Relaxed point defects in ZrMnGe (P63mc)

Each is one defect in a periodic cell, named by the atoms that it adds and removes. Nearby atoms may have rearranged, and its site needn't be the most stable one. Unless it was free, the lattice is the bulk crystal's, which may come from another functional.

One Zr vacancy (Ge16Mn16Zr15, net moment 52.6 μB), relaxed in r2SCAN:
47
Lattice="0 -7.5696 -6.206 0 -7.5696 6.206 -8.7407 0 6.206" pbc="T T T"
Mn -2.095 -6.282 -3.548
Mn 0 -9.986 -3.127
Ge 0 -4.883 -3.134
Ge -2.207 -8.777 -3.047
Zr 0 -7.32 -1.681
Zr -4.345 -7.356 -1.573
Zr -2.198 -4.017 -1.452
Mn -2.148 -8.868 -0.396
Ge 0 -10.185 -0.179
Mn -6.588 -8.85 -0.153
Ge -4.337 -10.129 -0.099
Ge -2.169 -6.38 0.131
Ge -6.519 -6.324 0.063
Ge 0 -2.58 0.076
Mn -4.372 -5.083 0.384
Mn 0 -5.119 0.391
Mn 0 -12.74 0.496
Zr 0 -7.896 1.526
Zr -4.319 -7.79 1.535
Zr -6.48 -11.221 1.614
Zr -2.144 -11.09 1.617
Zr -2.261 -3.652 1.614
Mn -6.646 -6.282 2.658
Mn -2.168 -6.301 2.77
Ge -4.327 -12.6 3.017
Ge -4.414 -5.03 3.017
Ge 0 -5.018 3.009
Ge -6.534 -8.777 3.159
Ge -2.176 -8.801 3.312
Mn -4.369 -10.075 3.489
Mn -4.372 -2.506 3.489
Mn 0 -9.995 3.671
Zr -4.396 -7.356 4.633
Zr -6.591 -11.568 4.677
Zr 0 -7.303 4.717
Zr -2.149 -3.999 4.677
Zr -6.542 -4.017 4.754
Mn -6.593 -8.868 5.81
Ge -4.403 -10.129 6.107
Mn -2.152 -8.85 6.053
Ge -6.571 -6.38 6.337
Ge -2.221 -6.324 6.269
Mn -4.369 -5.083 6.59
Zr -4.421 -7.79 7.741
Zr -6.596 -11.09 7.823
Mn -6.572 -6.301 8.976
Ge -6.565 -8.801 9.518

One Mn vacancy (Ge16Mn15Zr16, net moment 48.9 μB), relaxed in r2SCAN:
47
Lattice="0 -7.5696 -6.206 0 -7.5696 6.206 -8.7407 0 6.206" pbc="T T T"
Zr 0 -7.305 -4.611
Mn 0 -10.06 -3.486
Ge -2.175 -8.796 -3.197
Ge 0 -4.998 -2.98
Mn -2.185 -6.277 -2.702
Zr -2.101 -11.159 -1.574
Zr -4.376 -7.811 -1.489
Zr 0 -7.837 -1.489
Mn -4.401 -5.11 -0.371
Mn 0 -5.085 -0.346
Ge -2.194 -6.36 -0.093
Ge -6.621 -6.319 -0.127
Ge -4.346 -10.162 0.114
Ge 0 -2.547 0.089
Ge 0 -10.206 0.158
Mn -6.542 -8.861 0.375
Mn -2.169 -8.881 0.383
Zr -2.161 -11.605 1.532
Zr -6.579 -4.035 1.532
Zr -2.205 -4.006 1.507
Zr -4.391 -7.335 1.611
Zr 0 -7.349 1.62
Mn -4.368 -10.041 2.741
Mn -4.372 -2.471 2.741
Mn 0 -10.046 2.778
Ge -6.566 -8.796 3.009
Ge -2.185 -8.771 3.011
Ge -4.363 -12.555 3.22
Ge -4.378 -4.985 3.22
Ge 0 -4.997 3.178
Mn -6.556 -6.277 3.504
Mn -2.206 -6.257 3.455
Zr -6.64 -11.159 4.632
Zr -2.206 -11.127 4.618
Zr -6.535 -3.558 4.618
Zr -4.365 -7.811 4.717
Zr 0 -7.709 4.727
Mn -4.34 -5.11 5.835
Ge -6.546 -6.36 6.113
Ge -2.119 -6.319 6.079
Ge -4.395 -10.162 6.32
Mn -6.572 -8.881 6.589
Mn -2.199 -8.861 6.581
Zr -6.536 -4.006 7.713
Zr -4.349 -7.335 7.817
Ge -6.556 -8.771 9.217
Mn -6.534 -6.257 9.661

One Ge vacancy (Ge15Mn16Zr16, net moment 49.4 μB), relaxed in r2SCAN:
47
Lattice="0 -7.5696 -6.206 0 -7.5696 6.206 -8.7407 0 6.206" pbc="T T T"
Zr 0 -6.971 -4.343
Mn 0 -9.88 -3.832
Ge -2.174 -8.747 -3.153
Mn -2.247 -6.211 -2.708
Mn 0 -5.154 -1.608
Zr -2.174 -11.031 -1.539
Zr 0 -8.024 -1.435
Zr -4.413 -7.851 -1.437
Mn 0 -12.705 -0.409
Mn -4.396 -5.135 -0.336
Ge -2.077 -6.331 -0.171
Ge 0 -2.919 -0.193
Ge -6.576 -6.396 0.026
Ge -4.37 -10.133 0.201
Ge 0 -10.238 0.336
Mn -6.721 -8.936 0.497
Mn -2.178 -8.871 0.455
Mn -2.02 -1.366 0.497
Zr -2.159 -4.082 1.497
Zr -2.233 -11.612 1.597
Zr 0 -7.234 1.642
Zr -6.508 -4.042 1.597
Zr -4.326 -7.312 1.655
Mn -4.395 -9.998 2.739
Mn -4.345 -2.429 2.739
Mn 0 -10.308 3.044
Ge -2.149 -8.738 3.039
Ge -6.566 -8.747 3.053
Ge 0 -4.805 3.211
Ge -4.48 -12.552 3.254
Ge -4.26 -4.982 3.254
Mn -6.494 -6.211 3.498
Mn -6.665 -13.793 3.647
Mn -2.075 -6.223 3.647
Zr -2.431 -11.067 4.628
Zr -6.31 -3.497 4.628
Zr -6.567 -11.031 4.667
Zr -4.327 -7.851 4.769
Zr 0 -7.886 4.839
Mn -4.345 -5.135 5.87
Ge -6.663 -6.331 6.035
Ge -2.164 -6.396 6.232
Ge -4.371 -10.133 6.407
Mn -6.563 -8.871 6.661
Zr -6.581 -4.082 7.703
Zr -4.415 -7.312 7.861
Ge -6.592 -8.738 9.245
